Relaxed structures from a DFT study of a regular Hf-O bond near the interface of amorphous HfO2 on amorphous InGa3Zn2O8

They can include metastable forms and reference structures, such as a clean host or a free molecule. Learned potentials proposed many of the starting structures, and made any amorphous part.

A reaction's end (Ga30H2Hf40In10O160Zn20), relaxed in HSE06:
262
Lattice="11 0 0 0 11 0 0 0 25.96" pbc="T T T"
O 6.267 8.391 0.011
Ga 0.862 4.856 0.19
O 0.639 1.365 0.426
Ga 1.805 9.384 0.585
O 4.51 5.752 0.737
O 4.308 10.989 0.676
O 10.281 5.878 0.942
O 0.444 8.153 0.865
O 3.432 8.46 0.91
Zn 4.775 1.892 1.007
In 9.754 2.439 1.117
O 7.745 9.95 1.28
Zn 7.307 0.835 1.696
O 1.823 5.535 1.663
O 7.186 5.862 1.712
Zn 7.078 7.972 1.781
In 9.801 9.794 1.843
O 1.054 10.394 1.978
O 6.223 2.631 2.148
Zn 5.703 4.586 2.078
Ga 4.504 9.776 2.1
Ga 1.413 1.309 2.166
O 3.164 2.036 2.204
Ga 0.501 6.792 2.262
O 0.604 3.046 2.416
O 9.008 7.784 2.377
O 9.35 0.853 2.483
Ga 8.898 5.63 2.543
In 3.465 6.773 2.451
O 8.914 3.74 2.555
Zn 2.619 3.856 2.71
O 5.219 8.083 2.863
O 5.796 0.051 2.979
O 1.722 7.865 3.134
O 4.226 4.923 3.374
O 3.357 10.172 3.49
Zn 7.552 2.892 3.613
O 10.598 5.807 3.552
Zn 4.062 1.015 3.717
Ga 1.521 9.664 3.743
Ga 0.162 4.085 3.904
O 10.294 9.643 3.992
O 1.176 0.764 4.103
O 8.195 6.048 4.313
In 10.089 0.792 4.514
In 9.04 7.962 4.511
Ga 6.752 10.65 4.474
O 1.897 4.293 4.579
Ga 5.435 7.879 4.716
O 7.086 8.884 4.695
O 3.474 6.912 4.883
O 8.031 0.955 4.955
O 10.249 2.968 5.043
O 6.613 3.569 5.101
Ga 3.464 5.069 5.165
O 3.691 1.965 5.289
Ga 7.219 5.196 5.564
O 1.611 9.301 5.592
O 5.896 6.439 5.719
O 5.866 0.239 5.974
In 1.91 1.263 6.032
Ga 2.761 8.03 6.134
Zn 5.072 2.914 6.174
O 4.571 8.695 6.344
O 9.729 7.905 6.463
O 10.805 0.331 6.571
Zn 0.012 9.327 6.692
Ga 7.443 1.102 6.767
Ga 10.444 3.403 6.811
O 4.077 4.539 6.837
Ga 4.738 10.382 7.111
O 1.05 2.648 7.326
O 10.538 5.149 7.296
O 7.944 5.191 7.284
O 3.026 0.01 7.391
Zn 5.659 7.236 7.418
O 6.321 2.323 7.577
O 9.089 2.332 7.583
Ga 9.123 6.616 7.625
O 2.05 7.426 7.712
O 8.303 10.767 7.792
Ga 9.908 0.653 8.203
O 7.404 7.651 8.229
Zn 0.927 5.897 8.277
O 5.778 10.399 8.607
In 7.687 3.61 8.685
O 0.413 9.806 8.668
Ga 4.211 4.674 8.771
O 4.547 6.662 8.893
Ga 7.447 9.417 8.852
Ga 2.202 10.344 8.904
Zn 1.78 2.663 9.03
Zn 5.475 1.54 9.186
O 3.773 2.881 9.156
O 10.2 6.898 9.216
Ga 2.853 7.394 9.448
O 6.012 4.641 9.563
O 2.373 5.466 9.596
O 3.457 9.181 9.582
O 1.955 0.783 9.976
O 9.906 0.995 10.035
Ga 10.726 8.692 10.014
O 7.179 2.061 10.099
O 8.949 9.324 10.123
In 6.323 6.643 10.192
O 8.866 4.162 10.449
O 6.426 8.834 10.477
O 1.343 7.832 10.601
Ga 9.556 5.869 10.681
Ga 4.868 9.888 10.671
O 4.83 0.707 10.774
O 1.122 3.155 10.766
Ga 8.311 0.943 11.014
Zn 0.486 0.45 11.138
In 3.321 2.002 11.205
O 8.147 6.859 11.167
Ga 1.845 4.816 11.401
Zn 7.255 3.481 11.576
O 3.53 4.022 11.698
O 10.977 5.33 11.691
Ga 7.953 8.812 11.672
O 0.093 9.603 11.847
O 5.097 6.669 11.873
In 10.293 3.145 12.038
O 7.695 10.691 12.204
O 4.527 9.373 12.383
O 8.379 2.102 12.503
Ga 4.73 5.055 12.529
Ga 1.141 8.039 12.49
O 0.007 1.292 12.827
O 2.108 6.323 12.816
O 2.831 0.96 12.926
O 6.216 4.1 12.984
Zn 5.699 8.06 13.187
O 1.276 3.724 13.348
O 10.598 7.415 13.405
O 7.604 8.25 13.358
Zn 10.391 10.414 13.466
Zn 3.46 10.225 13.62
O 9.705 4.205 13.804
Hf 0.25 5.527 13.866
O 2.116 8.618 14.05
Hf 7.423 0.798 14.089
Hf 1.584 1.95 14.105
O 4.291 5.241 14.37
Zn 8.927 7.48 14.524
O 5.741 2.014 14.72
Hf 3.182 6.927 14.705
O 8.928 10.678 14.728
O 4.926 7.935 14.965
Hf 5.713 4.004 15.053
O 0.519 10.76 15.064
O 8.492 2.128 15.333
O 6.13 10.61 15.274
O 1.656 5.69 15.357
O 3.056 2.455 15.5
O 3.296 10.587 15.516
O 7.303 5.048 15.593
O 10.068 5.949 15.607
O 0.444 2.148 15.775
Hf 9.114 4.094 15.794
Hf 9.95 0.835 16.109
Hf 4.606 0.975 16.116
O 7.961 7.897 16.149
Hf 1.582 9.447 16.151
Hf 6.167 8.849 16.427
O 2.717 7.676 16.597
O 10.998 8.103 16.712
O 5.402 3.929 17.04
O 10.946 4.099 17.033
Hf 0.665 6.189 17.067
Hf 1.832 2.971 17.156
O 10.091 10.376 17.512
O 5.941 1.19 17.621
O 5.479 7.172 17.552
O 8.432 4.264 17.708
Hf 9.131 8.483 17.745
Hf 6.832 5.602 17.811
O 9.525 1.827 17.883
O 3.49 1.855 17.889
O 4.941 9.696 17.918
O 7.479 9.674 17.908
O 2.172 10.086 17.884
O 2.165 4.819 17.999
Hf 3.683 8.077 18.438
O 1.047 1.768 18.568
O 8.227 6.83 18.673
Hf 5.266 2.815 18.81
Hf 10.046 3.639 18.886
O 10.744 5.75 18.892
O 1.655 7.507 18.981
Hf 6.397 10.916 19.212
Hf 10.067 0.42 19.259
Hf 2.652 0.483 19.323
O 6.058 4.742 19.427
O 10.136 8.396 19.544
O 3.825 6.441 19.677
O 6.901 2.075 19.808
Hf 1.779 5.614 19.904
O 4.606 0.92 19.996
O 3.257 9.419 20.096
O 0.764 10.732 20.133
O 8.354 10.791 20.11
O 0.714 3.9 20.301
O 8.846 4.507 20.257
O 4.172 3.413 20.436
Hf 9.449 6.482 20.434
O 9.866 2.078 20.467
Hf 0.96 8.729 20.504
O 6.133 9.719 20.91
O 2.315 1.574 21.175
Hf 4.729 5.296 21.175
Hf 7.6 3.245 21.288
O 0.401 6.76 21.257
O 8.046 7.665 21.314
Hf 0.538 2.352 21.557
O 2.642 5.502 21.729
Hf 8.088 9.612 21.793
Hf 4.388 9.015 21.867
O 10.233 9.45 21.919
Hf 4.202 1.984 21.998
O 6.629 4.889 21.978
O 5.293 7.151 22.012
O 2.375 8.26 22.071
O 6.221 2.136 22.513
O 9.128 5.706 22.472
H 1.551 10.679 22.459
O 4.245 10.944 22.532
H 1.743 9.98 22.664
O 8.701 2.818 22.934
O 4.246 3.947 22.906
Hf 7.227 6.662 22.938
O 0.498 3.54 23.141
Hf 1.638 6.684 23.056
O 0.273 1.043 23.307
O 7.153 8.699 23.464
O 8.637 10.747 23.461
Hf 10.649 10.161 23.707
Hf 9.653 4.38 23.87
O 0.395 8.216 23.948
O 3.143 1.694 24.013
O 4.247 8.921 24.02
Hf 7.106 2.21 24.412
O 3.112 6.334 24.395
O 0.309 5.796 24.52
O 5.792 5.964 24.473
Hf 3.943 10.864 24.572
O 6.089 0.31 24.707
Hf 1.262 2.187 24.699
O 8.484 6.633 24.726
Hf 4.147 4.474 24.78
O 8.005 3.967 25.02
O 1.945 10.345 25.014
Hf 7.497 9.925 25.117
O 5.415 2.994 25.409
Hf 10.217 7.378 25.363
Hf 4.619 7.451 25.357
O 9.601 9.417 25.434
O 10.662 3.51 25.544
O 2.329 3.83 25.48
Zn 7.227 5.526 25.806
O 8.221 1.343 25.905

A reaction's end (Ga30H2Hf40In10O160Zn20), relaxed in HSE06:
262
Lattice="11 0 0 0 11 0 0 0 25.96" pbc="T T T"
O 6.264 8.398 0.035
Ga 0.882 4.847 0.183
O 0.771 1.321 0.378
Ga 1.849 9.291 0.74
O 4.281 10.968 0.695
O 4.54 5.74 0.763
O 10.315 5.887 0.93
O 0.357 8.211 0.904
O 3.472 8.412 0.939
Zn 4.812 1.88 1.018
In 9.803 2.426 1.122
O 7.823 9.928 1.246
Zn 7.367 0.814 1.67
O 1.843 5.536 1.66
O 7.214 5.837 1.722
Zn 7.104 7.95 1.779
In 9.839 9.759 1.859
O 1.118 10.411 1.999
Ga 1.475 1.308 2.145
O 6.269 2.614 2.15
Zn 5.728 4.565 2.079
Ga 4.556 9.761 2.117
O 3.215 2.039 2.22
Ga 0.512 6.779 2.261
O 0.631 3.02 2.392
O 9.008 7.757 2.415
O 9.411 0.832 2.474
In 3.503 6.746 2.478
O 8.97 3.735 2.574
Ga 8.916 5.629 2.566
Zn 2.649 3.854 2.708
O 5.257 8.07 2.881
O 5.851 0.029 2.954
O 1.752 7.9 3.062
O 4.255 4.899 3.389
O 3.408 10.158 3.512
Zn 7.59 2.881 3.616
O 10.63 5.796 3.556
Zn 4.096 1.004 3.732
Ga 1.56 9.679 3.777
Ga 0.17 4.06 3.885
O 10.33 9.629 3.992
O 1.218 0.754 4.114
O 8.228 6.032 4.341
In 10.125 0.778 4.518
In 9.065 7.953 4.536
Ga 6.786 10.646 4.468
O 1.907 4.263 4.563
Ga 5.473 7.883 4.73
O 7.118 8.883 4.715
O 8.059 0.95 4.947
O 3.454 6.884 4.877
O 10.276 2.949 5.042
O 6.64 3.555 5.101
Ga 3.467 5.043 5.171
O 3.717 1.969 5.292
Ga 7.231 5.185 5.575
O 1.625 9.265 5.601
O 5.899 6.425 5.717
O 5.879 0.234 5.955
In 1.934 1.282 6.042
Ga 2.778 7.999 6.148
Zn 5.096 2.916 6.179
O 4.586 8.679 6.337
O 9.749 7.901 6.479
O 10.828 0.325 6.577
Zn 0.037 9.318 6.715
Ga 7.458 1.097 6.762
Ga 10.455 3.401 6.809
O 4.085 4.53 6.843
Ga 4.753 10.374 7.097
O 1.066 2.659 7.328
O 10.543 5.145 7.298
O 7.946 5.187 7.296
O 3.039 -0.001 7.384
Zn 5.671 7.213 7.425
O 6.335 2.312 7.575
O 9.099 2.327 7.576
Ga 9.127 6.612 7.638
O 2.057 7.414 7.724
O 8.315 10.757 7.78
Ga 9.915 0.646 8.202
O 7.413 7.648 8.223
Zn 0.926 5.888 8.297
O 5.79 10.399 8.591
In 7.695 3.601 8.69
O 0.426 9.799 8.676
Ga 4.212 4.665 8.784
O 4.55 6.652 8.894
Ga 7.453 9.413 8.85
Ga 2.216 10.34 8.905
Zn 1.781 2.662 9.04
Zn 5.479 1.528 9.183
O 3.778 2.872 9.16
O 10.206 6.893 9.224
Ga 2.856 7.385 9.463
O 6.015 4.633 9.566
O 2.376 5.458 9.61
O 3.467 9.173 9.581
O 1.961 0.78 9.972
O 9.906 0.986 10.031
Ga 10.731 8.693 10.027
O 7.181 2.052 10.094
O 8.949 9.317 10.123
In 6.32 6.635 10.202
O 8.864 4.16 10.451
O 6.426 8.83 10.471
O 1.348 7.829 10.611
Ga 9.554 5.866 10.688
Ga 4.868 9.879 10.681
O 4.832 0.698 10.771
O 1.111 3.149 10.766
Ga 8.314 0.939 11.018
Zn 0.491 0.454 11.137
In 3.325 1.993 11.214
O 8.143 6.857 11.166
Ga 1.835 4.799 11.419
Zn 7.243 3.476 11.571
O 3.525 4.013 11.704
O 10.973 5.328 11.698
Ga 7.949 8.809 11.675
O 0.092 9.603 11.849
O 5.079 6.674 11.868
In 10.281 3.148 12.05
O 7.693 10.685 12.203
O 4.525 9.371 12.389
O 8.364 2.102 12.501
Ga 4.712 5.063 12.534
Ga 1.133 8.033 12.5
O 10.987 1.292 12.818
O 2.104 6.319 12.832
O 2.81 0.951 12.922
O 6.209 4.115 12.971
Zn 5.691 8.055 13.198
O 1.262 3.717 13.345
O 10.585 7.411 13.403
O 7.596 8.241 13.359
Zn 10.379 10.419 13.463
Zn 3.451 10.221 13.622
O 9.694 4.21 13.812
Hf 0.241 5.526 13.876
Hf 7.402 0.796 14.094
Hf 1.56 1.935 14.113
O 2.1 8.618 14.06
O 4.288 5.249 14.375
Zn 8.905 7.462 14.54
O 5.718 2.022 14.708
Hf 3.165 6.929 14.727
O 8.923 10.688 14.725
Hf 5.722 4.013 15.041
O 4.903 7.941 14.967
O 0.529 10.81 15.053
O 8.46 2.139 15.33
O 6.112 10.616 15.269
O 1.644 5.682 15.373
O 3.026 2.448 15.498
O 3.286 10.586 15.512
O 7.307 5.061 15.582
O 10.057 5.961 15.61
O 0.403 2.201 15.769
Hf 9.113 4.097 15.811
Hf 9.934 0.862 16.101
Hf 4.582 0.989 16.11
O 7.926 7.886 16.161
Hf 1.562 9.47 16.152
Hf 6.139 8.85 16.441
O 2.675 7.687 16.615
O 10.975 8.129 16.694
O 5.388 3.95 17.018
O 10.94 4.136 17.05
Hf 0.657 6.226 17.076
Hf 1.818 3.013 17.156
O 10.072 10.403 17.495
O 5.93 1.214 17.602
O 5.446 7.201 17.559
O 8.417 4.293 17.713
Hf 9.125 8.499 17.747
Hf 6.819 5.649 17.792
O 3.48 1.882 17.888
O 9.505 1.861 17.868
O 4.909 9.731 17.925
O 7.462 9.692 17.891
O 2.171 10.115 17.876
O 2.155 4.859 18.017
Hf 3.608 8.132 18.48
O 1.039 1.829 18.57
O 8.217 6.85 18.666
Hf 5.262 2.843 18.785
Hf 10.039 3.673 18.895
O 10.731 5.781 18.899
O 1.634 7.572 19.046
Hf 9.977 0.438 19.245
Hf 6.341 10.914 19.177
Hf 2.62 0.505 19.323
O 6.02 4.791 19.398
O 10.112 8.414 19.535
O 3.811 6.496 19.705
O 6.887 2.11 19.79
Hf 1.753 5.674 19.907
O 4.597 0.935 19.987
O 3.194 9.492 20.145
O 0.677 10.802 20.105
O 8.276 10.806 20.108
O 0.689 3.918 20.311
O 8.833 4.545 20.268
O 4.197 3.41 20.433
Hf 9.438 6.53 20.434
O 9.818 2.102 20.459
Hf 0.894 8.839 20.713
O 6.056 9.661 20.834
Hf 4.728 5.3 21.144
O 2.334 1.582 21.178
Hf 7.621 3.231 21.272
O 0.381 6.768 21.298
O 7.945 7.616 21.292
Hf 0.538 2.321 21.513
O 2.639 5.429 21.711
O 10.031 9.31 21.846
Hf 7.956 9.582 21.753
Hf 4.349 8.985 21.88
Hf 4.23 1.97 21.96
O 6.621 4.863 21.968
O 5.267 7.118 22.056
O 2.465 8.136 22.082
H 1.179 9.995 22.357
O 6.248 2.118 22.52
O 9.122 5.718 22.512
O 4.32 10.936 22.535
O 8.731 2.794 22.925
O 4.243 3.898 22.916
Hf 7.209 6.626 22.937
Hf 1.667 6.602 23.039
O 0.519 3.524 23.103
O 0.284 1.024 23.304
O 7.075 8.68 23.449
O 8.556 10.759 23.38
Hf 10.612 10.138 23.525
Hf 9.697 4.351 23.834
O 0.47 8.202 23.936
O 3.163 1.616 24.078
O 4.236 8.925 24.059
Hf 7.174 2.209 24.394
O 3.137 6.305 24.411
H 1.929 9.356 24.372
O 0.312 5.772 24.511
O 5.811 5.929 24.497
Hf 4.14 10.889 24.566
O 6.151 0.3 24.747
Hf 1.288 2.196 24.656
Hf 4.184 4.441 24.776
O 8.461 6.728 24.756
O 8.034 3.99 24.978
O 2.001 10.092 25.009
Hf 7.558 9.855 25.078
Hf 10.236 7.381 25.324
O 9.612 9.399 25.311
O 5.454 2.962 25.408
Hf 4.643 7.416 25.36
O 10.69 3.489 25.541
O 2.352 3.831 25.467
Zn 7.28 5.529 25.813
O 8.278 1.38 25.913
